Relaxed crystal structures

SrCaFeOsO6 (P21), relaxed in r2SCAN:
{"group": "P2_1", "cell": {"a": 5.456, "b": 5.514, "c": 7.836, "beta": 89.98}, "sites": [["Sr", "2a", 0.7438, 0.03, -0.0004], ["Ca", "2a", 0.7576, 0.956, 0.499], ["Fe", "2a", 0.2535, -0.0023, 0.7409], ["Os", "2a", 0.7479, 0.4996, 0.7452], ["O", "2a", 0.4638, 0.2913, 0.7765], ["O", "2a", 0.0347, 0.709, 0.7066], ["O", "2a", 0.4584, 0.2853, 0.2229], ["O", "2a", 0.0443, 0.715, 0.2942], ["O", "2a", 0.8038, 0.4938, 0.9933], ["O", "2a", 0.6688, 0.5228, 0.5033]]}

SrCaCrTcO6 (P21), relaxed in r2SCAN:
{"group": "P2_1", "cell": {"a": 5.447, "b": 5.46, "c": 7.72, "beta": 90.04}, "sites": [["Sr", "2a", 0.7463, 0.024, 0.0003], ["Ca", "2a", 0.7548, 0.9716, 0.4992], ["Cr", "2a", 0.2506, 0.0038, 0.7465], ["Tc", "2a", 0.7474, 0.5041, 0.7451], ["O", "2a", 0.47, 0.2839, 0.771], ["O", "2a", 0.0298, 0.7223, 0.7135], ["O", "2a", 0.47, 0.2832, 0.2285], ["O", "2a", 0.0326, 0.7235, 0.2867], ["O", "2a", 0.796, 0.5003, 0.9985], ["O", "2a", 0.6855, 0.5167, 0.4994]]}

SrLaVTcO6 (P21), relaxed in r2SCAN:
{"group": "P2_1", "cell": {"a": 5.592, "b": 5.579, "c": 7.805, "beta": 90.05}, "sites": [["Sr", "2a", 0.7445, 0.02, 0.0003], ["La", "2a", 0.7525, 0.9769, 0.4991], ["V", "2a", 0.2527, 0.0002, 0.7552], ["Tc", "2a", 0.7487, 0.5002, 0.7516], ["O", "2a", 0.4739, 0.2783, 0.7732], ["O", "2a", 0.0261, 0.7242, 0.7105], ["O", "2a", 0.4753, 0.281, 0.229], ["O", "2a", 0.0215, 0.722, 0.2889], ["O", "2a", 0.8016, 0.4964, 0.0048], ["O", "2a", 0.6891, 0.5102, 0.4965]]}

SrLaVTcO6 (Pc), relaxed in r2SCAN:
{"group": "Pn", "cell": {"a": 5.59, "b": 5.58, "c": 7.795, "beta": 89.87}, "sites": [["Sr", "2a", 0.996, 0.7726, 0.25], ["La", "2a", 0.006, 0.7242, 0.7507], ["V", "2a", 0.4991, 0.7492, 0.0005], ["Tc", "2a", -0.001, 0.2489, -0.0001], ["O", "2a", 0.7145, 0.0281, 0.0333], ["O", "2a", 0.2766, 0.4782, 0.9708], ["O", "2a", 0.7161, 0.0322, 0.4657], ["O", "2a", 0.2743, 0.477, 0.5309], ["O", "2a", 0.0644, 0.2439, 0.2543], ["O", "2a", 0.9453, 0.259, 0.7462]]}

SrLaFeTcO6 (P21), relaxed in r2SCAN:
{"group": "P2_1", "cell": {"a": 5.576, "b": 5.575, "c": 7.925, "beta": 90.03}, "sites": [["Sr", "2a", 0.7434, 0.02, -0.0002], ["La", "2a", 0.7533, 0.9672, 0.4994], ["Fe", "2a", 0.2513, -0.0043, 0.7596], ["Tc", "2a", 0.7479, 0.4962, 0.7522], ["O", "2a", 0.4665, 0.2812, 0.7744], ["O", "2a", 0.0282, 0.7164, 0.7072], ["O", "2a", 0.4656, 0.2796, 0.2258], ["O", "2a", 0.0309, 0.7174, 0.2927], ["O", "2a", 0.8105, 0.4875, -0.0011], ["O", "2a", 0.6832, 0.5076, 0.5016]]}

SrLaFeTcO6 (Pc), relaxed in r2SCAN:
{"group": "Pn", "cell": {"a": 5.581, "b": 5.594, "c": 7.883, "beta": 90.04}, "sites": [["Sr", "2a", 0.996, 0.7755, 0.25], ["La", "2a", 0.0073, 0.7169, 0.7494], ["Fe", "2a", 0.5006, 0.7523, 0.0003], ["Tc", "2a", 0.0002, 0.2481, -0.0002], ["O", "2a", 0.7148, 0.0365, 0.0382], ["O", "2a", 0.2759, 0.471, 0.9663], ["O", "2a", 0.7117, 0.0364, 0.4624], ["O", "2a", 0.2783, 0.4749, 0.5343], ["O", "2a", 0.0757, 0.2402, 0.2493], ["O", "2a", 0.9398, 0.2654, 0.7511]]}

SrAcVTcO6 (P-1), relaxed in r2SCAN:
{"group": "P-1", "cell": {"a": 5.63, "b": 5.62, "c": 7.871, "alpha": 90.37, "beta": 90.14, "gamma": 89.81}, "sites": [["Sr", "2i", 0.9992, 0.0005, 0.2487], ["Ac", "2i", 0.5011, 0.5006, 0.7499], ["V", "1d", 0.5, 0, 0], ["V", "1g", 0, 0.5, 0.5], ["Tc", "1c", 0, 0.5, 0], ["Tc", "1f", 0.5, 0, 0.5], ["O", "2i", 0.76, 0.2339, 0.0064], ["O", "2i", 0.2305, 0.2366, 0.5222], ["O", "2i", 0.7241, 0.275, 0.4944], ["O", "2i", 0.2701, 0.271, 0.9784], ["O", "2i", 0.0264, 0.4828, 0.2541], ["O", "2i", 0.5281, -0.0161, 0.7539]]}

SrAcVTcO6 (C2/m), relaxed in r2SCAN:
{"group": "C2/m", "cell": {"a": 7.837, "b": 7.928, "c": 8.023, "beta": 90.37}, "sites": [["Sr", "4i", 0.0025, 0, 0.2345], ["Ac", "4i", 0.4996, 0, 0.2388], ["V", "4e", 0.25, 0.25, 0], ["Tc", "4f", 0.25, 0.25, 0.5], ["O", "4g", 0, 0.2426, 0], ["O", "4h", 0, 0.3059, 0.5], ["O", "4i", 0.2064, 0, 0.516], ["O", "4i", 0.2643, 0, 0.9861], ["O", "8j", 0.2488, 0.2352, 0.2505]]}
